Relaxed surfaces of AuCuMgSiTe4 (I-4)

Miller indices refer to the conventional cell with roughly a = 6.1 Å, c = 11.9 Å. A slab's termination, or an adsorbate's site, needn't be the most stable one. Unless it was free, the lattice is the bulk crystal's, which may come from another functional.

A (101) slab (6 Au, 6 Cu, 6 Mg, 6 Si and 24 Te atoms), relaxed in r2SCAN+rVV10 with the first 22 atoms held:
48
Lattice="7.395 0 0 -2.1826 11.27 0 0 0 30.8337" pbc="T T F"
Te 3.721 3.615 11.956
Te -1.068 9.25 11.956
Mg 1.091 2.915 12.665
Mg 3.697 8.55 12.665
Te -0.198 5.271 13.5
Te 2.408 10.906 13.5
Cu 4.789 4.626 14.041
Cu 0 10.261 14.041
Te 0.921 1.079 14.787
Te 3.527 6.714 14.787
Si 5.88 0.701 15.417
Si 1.091 6.336 15.417
Te 4.71 2.903 15.921
Te -0.079 8.538 15.921
Au 2.183 2.411 16.793
Au 4.789 8.046 16.793
Te 1.115 4.82 17.46
Te 3.721 10.455 17.46
Mg 5.88 4.121 18.169
Mg 1.091 9.756 18.169
Te 1.985 0.841 19.004
Te 4.591 6.476 19.004
Te 2.368 4.395 7.91
Te 5.101 9.747 7.858
Te 5.998 5.663 8.987
Te 1.288 10.913 9.026
Cu 0.238 3.773 9.2
Cu 3.135 9.137 9.207
Mg 2.528 2.191 9.435
Si -1.146 10.61 9.811
Si 3.704 5.242 9.882
Te -0.15 1.638 10.499
Te 2.371 7.269 10.62
Au 4.347 1.115 11.129
Au -0.351 6.719 11.182
Cu 2.219 5.739 19.606
Cu 6.971 0.027 19.655
Te 5.835 2.267 20.247
Te 0.816 7.851 20.208
Si 3.378 2.106 20.897
Si 5.785 7.4 21.032
Te 4.422 9.514 21.524
Te 2.344 4.245 21.65
Au -0.288 4.121 21.714
Mg -0.795 11.046 21.705
Au 1.547 9.788 21.792
Te 5.816 6.044 23.038
Te 3.477 0.797 23.106

A (110) slab (6 Au, 6 Cu, 6 Mg, 6 Si and 24 Te atoms), relaxed in r2SCAN+rVV10 with the first 24 atoms held:
48
Lattice="8.7802 0 0 0 11.9017 0 0 0 27.4902" pbc="T T F"
Te 6.686 1.447 11.387
Te 2.296 7.398 11.387
Cu 0 0 11.55
Au 4.39 0 11.55
Au 0 5.951 11.55
Cu 4.39 5.951 11.55
Te 2.094 1.447 11.714
Te 6.485 7.398 11.714
Te 4.227 4.503 13.645
Te 8.617 10.454 13.645
Si 2.195 2.975 13.745
Mg 6.585 2.975 13.745
Mg 2.195 8.926 13.745
Si 6.585 8.926 13.745
Te 0.164 4.503 13.846
Te 4.554 10.454 13.846
Te 2.296 1.447 15.777
Te 6.686 7.398 15.777
Au 0 0 15.94
Cu 4.39 0 15.94
Cu 0 5.951 15.94
Au 4.39 5.951 15.94
Te 6.485 1.447 16.104
Te 2.094 7.398 16.104
Te 5.934 1.67 7.288
Te 2.126 7.392 7.343
Au 7.639 11.837 8.069
Te 8.475 4.295 8.767
Te 3.976 10.763 9.005
Cu 0.732 6.545 9.221
Te 4.509 4.736 9.305
Si 2.319 8.868 9.254
Si 6.334 2.988 9.35
Te 0.131 10.237 9.63
Mg 2.014 3.862 10.234
Mg 6.227 9.886 10.275
Mg 2.554 3.935 17.215
Mg 6.766 9.813 17.256
Te 8.649 4.287 17.86
Si 2.446 8.939 18.14
Si 6.461 2.917 18.237
Te 4.271 10.687 18.186
Cu 8.048 0.594 18.269
Te 4.804 4.812 18.485
Te 0.305 10.245 18.723
Au 1.141 5.886 19.421
Te 6.654 1.441 20.148
Te 2.846 7.62 20.203

A (101) slab (3 Au, 3 Cu, 3 Mg, 3 Si and 12 Te atoms), relaxed in r2SCAN+rVV10 with the first 10 atoms held:
24
Lattice="6.2085 0 0 -3.1043 6.7119 0 0 0 29.9615" pbc="T T F"
Te 1.597 5.928 11.792
Au 3.104 3.84 12.665
Te 1.365 1.86 13.332
Mg 0 6.479 14.041
Te -1.597 4.32 14.876
Cu 0 2.405 15.417
Te 4.843 0.383 16.163
Si 3.104 5.043 16.793
Te 1.597 3.057 17.297
Au 3.104 0.969 18.169
Te 0.926 4.611 7.294
Au 2.836 6.046 8.218
Mg 2.457 3.311 9.136
Te 1.649 0.548 9.468
Cu 0.291 5.228 9.698
Te -1.299 3.306 10.628
Si -0.008 1.201 11.296
Te -1.68 5.589 18.738
Mg 0.18 3.774 19.68
Te 5.16 1.267 20.139
Si 2.813 1.529 20.82
Cu 3.125 5.741 20.879
Te 1.941 3.701 21.753
Te -0.981 6.344 22.204

A (102) slab (5 Au, 5 Cu, 5 Mg, 5 Si and 20 Te atoms), relaxed in r2SCAN+rVV10 with the first 8 atoms held:
40
Lattice="6.2085 0 0 0 17.1998 0 0 0 23.1706" pbc="T T F"
Te 1.597 4.134 11.456
Au 3.104 1.877 11.614
Si 3.104 6.177 11.614
Cu 3.104 10.477 11.614
Mg 3.104 14.777 11.614
Te 1.365 16.987 11.613
Te 1.739 8.322 11.674
Te 1.508 12.464 11.715
Te 1.756 13.057 6.712
Te 1.219 4.392 7.005
Te 1.268 9.015 7.224
Te 1.455 17.112 7.492
Au 2.208 6.662 7.943
Cu 2.782 14.997 7.953
Si 2.264 11.111 8.183
Mg 2.363 2.418 8.466
Au 0.659 12.733 9.171
Cu 0.162 4.211 9.293
Te 4.854 14.797 9.361
Te 4.479 6.075 9.49
Mg 5.997 8.402 9.509
Te 4.41 10.916 9.458
Si 6.163 16.994 9.474
Te 4.935 2.02 9.574
Te 4.809 10.323 13.586
Te 4.52 6.391 13.709
Si 6.048 12.506 13.732
Te 4.739 1.655 13.824
Mg 6.151 4.157 13.753
Te 4.801 14.725 13.813
Cu 0.118 16.773 13.833
Au 0.887 8.143 14.162
Si 2.62 1.843 15.058
Au 2.523 14.718 15.194
Cu 2.578 6.252 15.332
Mg 2.556 10.021 15.279
Te 1.215 12.47 15.821
Te 1.68 3.944 15.956
Te 1.506 17.041 15.97
Te 1.41 7.982 16.738

A (103) slab (8 Au, 8 Cu, 8 Mg, 8 Si and 32 Te atoms), relaxed in r2SCAN+rVV10 with the first 22 atoms held:
64
Lattice="11.4794 0 0 3.3578 11.9544 0 0 0 27.6921" pbc="T T F"
Te 1.409 1.023 11.815
Te 3.087 7 11.815
Cu 4.764 5.111 12.175
Cu 6.443 11.088 12.175
Te 5.375 0.149 12.659
Te 7.054 6.126 12.659
Mg 8.825 3.97 13.01
Mg 10.504 9.947 13.01
Te 11.382 5.058 13.438
Te 13.061 11.035 13.438
Au 1.406 2.829 13.846
Au 3.085 8.807 13.846
Te 3.975 3.674 14.129
Te 5.654 9.651 14.129
Si 5.467 1.689 14.682
Si 7.146 7.666 14.682
Te 7.851 2.437 15.158
Te 9.53 8.415 15.158
Cu 9.528 0.548 15.518
Cu 11.207 6.525 15.518
Te 11.817 1.563 16.002
Te 13.496 7.541 16.002
Te 3.05 1.129 7.595
Te 4.622 6.953 7.633
Te 8.479 5.468 7.831
Te 10.142 11.516 7.759
Au 4.228 11.894 8.264
Si 6.227 5.604 8.871
Si 7.966 11.613 8.952
Te 12.191 4.821 9.207
Cu 11.273 9.931 9.306
Cu 9.802 3.971 9.358
Te 13.786 10.582 9.399
Mg 2.51 2.815 9.847
Mg 4.295 8.614 9.789
Te 5.303 3.63 10.143
Te 7.016 9.624 10.137
Au 6.375 0.812 10.198
Au 8.028 6.712 10.199
Te 8.844 2.133 10.766
Te 10.502 8.096 10.819
Si 12.206 6.206 11.31
Si 10.506 0.272 11.375
Mg 3.77 5.368 16.446
Mg 5.463 11.344 16.487
Te 4.784 0.341 16.697
Te 6.496 6.267 16.678
Te 10.325 5.068 17.446
Te 11.998 10.938 17.384
Au 9.367 9.633 17.545
Au 7.911 3.713 17.615
Si 12.009 3.212 17.985
Si 13.617 9.054 18.076
Cu 7.119 8.143 18.198
Cu 4.731 2.307 18.281
Te 4.668 9.491 18.465
Te 2.847 3.943 18.632
Mg 8.679 1.369 18.915
Mg 10.377 7.511 19.061
Au 4.062 11.818 19.38
Te 6.616 2.931 19.788
Te 8.407 9.206 19.994
Te 11.142 2.111 20.099
Te 12.887 7.903 20.098

A (001) slab (6 Au, 6 Cu, 6 Mg, 6 Si and 24 Te atoms), relaxed in r2SCAN+rVV10 with the first 28 atoms held:
48
Lattice="6.2085 0 0 0 12.417 0 0 0 32.1726" pbc="T T F"
Te 1.365 1.597 11.663
Te 4.843 4.612 11.663
Te 1.365 7.805 11.663
Te 4.843 10.82 11.663
Cu 0 0 13.111
Au 3.104 3.104 13.111
Cu 0 6.209 13.111
Au 3.104 9.313 13.111
Te 4.612 1.365 14.558
Te 1.597 4.843 14.558
Te 4.612 7.574 14.558
Te 1.597 11.052 14.558
Si 3.104 0 16.086
Mg 0 3.104 16.086
Si 3.104 6.209 16.086
Mg 0 9.313 16.086
Te 1.739 1.508 17.614
Te 4.47 4.701 17.614
Te 1.739 7.716 17.614
Te 4.47 10.909 17.614
Au 0 0 19.062
Cu 3.104 3.104 19.062
Au 0 6.209 19.062
Cu 3.104 9.313 19.062
Te 4.701 1.739 20.509
Te 1.508 4.47 20.509
Te 4.701 7.947 20.509
Te 1.508 10.678 20.509
Cu 3.231 9.13 8.1
Au 6.015 0.122 8.206
Te 4.499 2.141 8.516
Te 1.455 4.492 8.508
Te 5.052 7.64 8.515
Te 1.524 10.701 8.727
Mg 3.25 0.183 10.126
Si 0.069 3.205 10.092
Mg 3.071 6.132 10.053
Si 6.158 9.237 10.171
Mg 3.246 6.049 22.037
Si 6.161 9.392 21.998
Mg 3.081 0.056 22.131
Si 0.068 3.004 22.084
Te 1.359 7.77 23.446
Te 1.381 1.635 23.661
Te 4.584 4.179 23.666
Te 5.16 11.066 23.654
Au 3.22 9.451 23.992
Cu 5.971 6.081 24.062
